Relaxed structures: CuBi with Ni on 6 of 12 Cu sites

The cell and atoms relaxed within their starting symmetry. The learned potential PET-MAD chose the sites of any additives.

The crystal (Bi4Cu2Ni2), relaxed in r2SCAN:
{"group": "Pmma", "cell": {"a": 5.231, "b": 4.11, "c": 7.928}, "sites": [["Bi", "2e", 0.25, 0, 0.3159], ["Bi", "2f", 0.25, 0.5, 0.7659], ["Cu", "2a", 0, 0, 0], ["Ni", "2f", 0.25, 0.5, 0.094]]}
